Relaxed surfaces of MgCa3Se4 (Cmmm)

Miller indices refer to the conventional cell with roughly a = 11.6 Å, b = 8.2 Å, c = 4.1 Å. A slab's termination, or an adsorbate's site, needn't be the most stable one. Unless it was free, the lattice is the bulk crystal's, which may come from another functional.

A (100) slab (9 Ca, 3 Mg and 12 Se atoms), relaxed in r2SCAN+rVV10 with the first 8 atoms held:
24
Lattice="4.1019 0 0 0 8.2033 0 0 0 29.6075" pbc="T T F"
Se 0 4.102 13.318
Ca 2.051 2.051 13.386
Ca 2.051 6.152 13.386
Se 0 0 13.455
Mg 0 0 16.29
Se 2.051 1.941 16.29
Ca 0 4.102 16.29
Se 2.051 6.262 16.29
Se 0 0 7.489
Ca 2.051 2.058 7.64
Se 0 4.102 7.612
Ca 2.051 6.145 7.64
Mg 0 4.102 10.429
Ca 0 0 10.476
Se 2.051 2.159 10.488
Se 2.051 6.045 10.488
Se 0 0 19.133
Ca 2.051 2.043 19.229
Se 0 4.102 19.201
Ca 2.051 6.161 19.229
Mg 0 4.102 21.859
Ca 0 0 22.06
Se 2.051 2.182 22.171
Se 2.051 6.021 22.171

A (021) slab (12 Ca, 4 Mg and 16 Se atoms), relaxed in r2SCAN+rVV10:
32
Lattice="8.2084 0 0 -0.0096 8.2084 0 0 0 23.8759" pbc="T T F"
Se 8.137 4.167 7.471
Se 4.157 8.142 7.471
Se 8.136 8.145 7.528
Ca 6.149 2.054 7.616
Ca 2.046 6.152 7.616
Ca 2.053 2.055 7.684
Se 4.156 4.161 7.679
Mg 6.144 6.151 7.866
Ca 4.102 0.002 10.447
Ca -0.003 4.102 10.447
Mg 4.087 4.092 10.425
Ca 0.003 0.003 10.456
Se 6.105 2.101 10.496
Se 2.093 6.107 10.496
Se 6.094 6.101 10.491
Se 2.104 2.106 10.581
Se 4.045 4.05 13.295
Se 4.055 0.049 13.38
Se 0.055 0.055 13.384
Ca 6.151 2.054 13.429
Se 0.044 4.055 13.38
Ca 2.046 6.154 13.429
Ca 6.146 6.153 13.42
Mg 2.061 2.064 13.451
Mg 0.004 0.004 16.01
Se 1.993 1.995 16.197
Ca 4.095 4.1 16.192
Ca 4.102 0.004 16.26
Ca -0.001 4.102 16.26
Se 6.211 6.219 16.348
Se 6.219 1.989 16.404
Se 1.982 6.222 16.404
